Relaxed structures: P2/c InNbO4(110) on Fm-3m PbS(110)

2 cells of InNbO4(110) on 3 of PbS(110), with [1-10] along [1-1-2]; the film is strained by +0.1% and −3.6% in the plane and +2.2% along its normal. The learned potential PET-MAD placed the film on the substrate, for up to three pairs of terminations. DFT then relaxed up to 6 Å on each side of the interface, with the rest of the substrate held and the rest of the film rigid, and the same atoms of each slab alone.

The strained slab of P2/c InNbO4(110) alone (20 In, 20 Nb and 80 O atoms), relaxed in r2SCAN+rVV10:
120
Lattice="4.2033 5.9444 0 -8.4066 5.9444 0 0 0 32" pbc="T T F"
O -0.899 4.188 6.525
O -5.103 7.16 6.525
O 1.825 7.028 6.585
O -2.379 10 6.584
In 0.492 5.577 7.224
In -3.712 8.549 7.224
Nb -1.858 2.76 7.315
Nb -6.061 5.733 7.315
O -3.498 3.399 7.708
O -7.702 6.371 7.708
O 1.651 3.983 7.849
O -2.553 6.956 7.849
O -0.992 2.489 8.946
O -5.195 5.461 8.945
O -0.119 6.446 9.056
O -4.323 9.418 9.056
Nb 2.201 3.694 9.559
Nb -2.002 6.666 9.559
In 0.048 0.736 9.654
In -4.156 3.708 9.654
O -2.358 4.831 9.86
O 2.447 5.725 9.895
O -6.561 7.803 9.86
O -1.756 8.697 9.895
O 0.639 4.301 10.705
O -3.564 7.274 10.705
O -3.013 2.258 10.787
O -7.216 5.23 10.787
In -1.216 3.449 11.013
Nb 0.92 6.348 11.036
In -5.42 6.421 11.013
Nb -3.284 9.32 11.036
O -0.947 6.496 11.5
O -5.151 9.468 11.5
O -0.317 1.602 11.674
O -4.521 4.574 11.674
O 1.609 6.03 12.741
O -2.595 9.003 12.741
O -1.929 4.074 12.903
O -6.132 7.047 12.903
Nb 0.399 1.251 13.363
Nb -3.804 4.223 13.363
In 2.504 4.176 13.383
In -1.699 7.148 13.383
O 0.078 8.326 13.636
O -4.125 11.298 13.636
O 0.663 3.289 13.676
O -3.54 6.262 13.676
O -1.129 1.885 14.526
O -5.332 4.858 14.526
O -0.546 5.766 14.566
O -4.749 8.738 14.566
Nb -0.864 3.924 14.839
Nb -5.067 6.896 14.839
In 1.234 6.942 14.817
In -2.969 9.915 14.817
O -2.738 4.071 15.299
O -6.942 7.043 15.299
O 2.128 5.087 15.461
O -2.075 8.059 15.461
O -0.168 3.606 16.54
O -4.371 6.579 16.54
O 0.498 7.595 16.701
O -3.705 10.567 16.701
In 0.728 1.752 17.181
In -3.476 4.724 17.181
Nb 2.826 4.771 17.162
Nb -1.378 7.744 17.162
O -1.698 5.902 17.434
O -5.901 8.874 17.434
O -1.113 0.865 17.474
O -5.317 3.838 17.474
O 1.298 5.406 18.324
O -2.905 8.378 18.324
O -2.322 3.342 18.365
O -6.525 6.314 18.365
In -0.542 4.518 18.616
Nb 1.563 7.444 18.638
In -4.745 7.49 18.616
Nb -2.64 10.416 18.638
O -0.311 7.591 19.097
O -4.515 10.563 19.097
O 0.351 2.663 19.26
O -3.852 5.635 19.26
O 2.28 7.091 20.327
O -1.923 10.064 20.327
O -1.293 5.163 20.494
O -5.496 8.136 20.494
Nb 1.048 2.347 20.958
In 3.178 5.245 20.98
Nb -3.156 5.319 20.958
In -1.025 8.217 20.98
O -3.433 3.467 21.223
O -7.636 6.44 21.223
O 1.329 4.389 21.301
O -2.874 7.362 21.301
O -0.482 2.976 22.105
O -4.685 5.948 22.105
O 0.119 6.838 22.131
O -4.084 9.81 22.131
In -2.28 2.015 22.341
In -6.483 4.987 22.341
Nb -0.24 5.005 22.443
Nb -4.443 7.978 22.443
O -2.118 5.228 22.947
O -6.321 8.2 22.947
O 2.958 6.206 23.048
O -1.245 9.178 23.048
O 0.319 4.727 24.147
O -3.884 7.699 24.147
O -2.936 2.317 24.287
O -7.14 5.289 24.287
Nb 3.831 5.931 24.677
Nb -0.373 8.903 24.677
In 1.468 3.124 24.766
In -2.736 6.096 24.766
O 0.149 1.667 25.406
O -4.054 4.639 25.406
O 2.866 4.503 25.458
O -1.337 7.475 25.458
